Relaxed surfaces of CaO (Fm-3m)

Miller indices refer to the conventional cell with roughly a = 4.8 Å. A slab's termination, or an adsorbate's site, needn't be the most stable one. Unless it was free, the lattice is the bulk crystal's, which may come from another functional.

A (100) slab (7 Ca and 7 O atoms), relaxed in r2SCAN:
14
Lattice="3.3903 0 0 0 3.3903 0 0 0 29.4036" pbc="T T F"
Ca 0 0 7.536
O 1.695 1.695 7.558
O 0 0 9.891
Ca 1.695 1.695 9.902
Ca 0 0 12.301
O 1.695 1.695 12.305
O 0 0 14.702
Ca 1.695 1.695 14.702
Ca 0 0 17.102
O 1.695 1.695 17.099
O 0 0 19.512
Ca 1.695 1.695 19.502
O 1.695 1.695 21.845
Ca 0 0 21.867
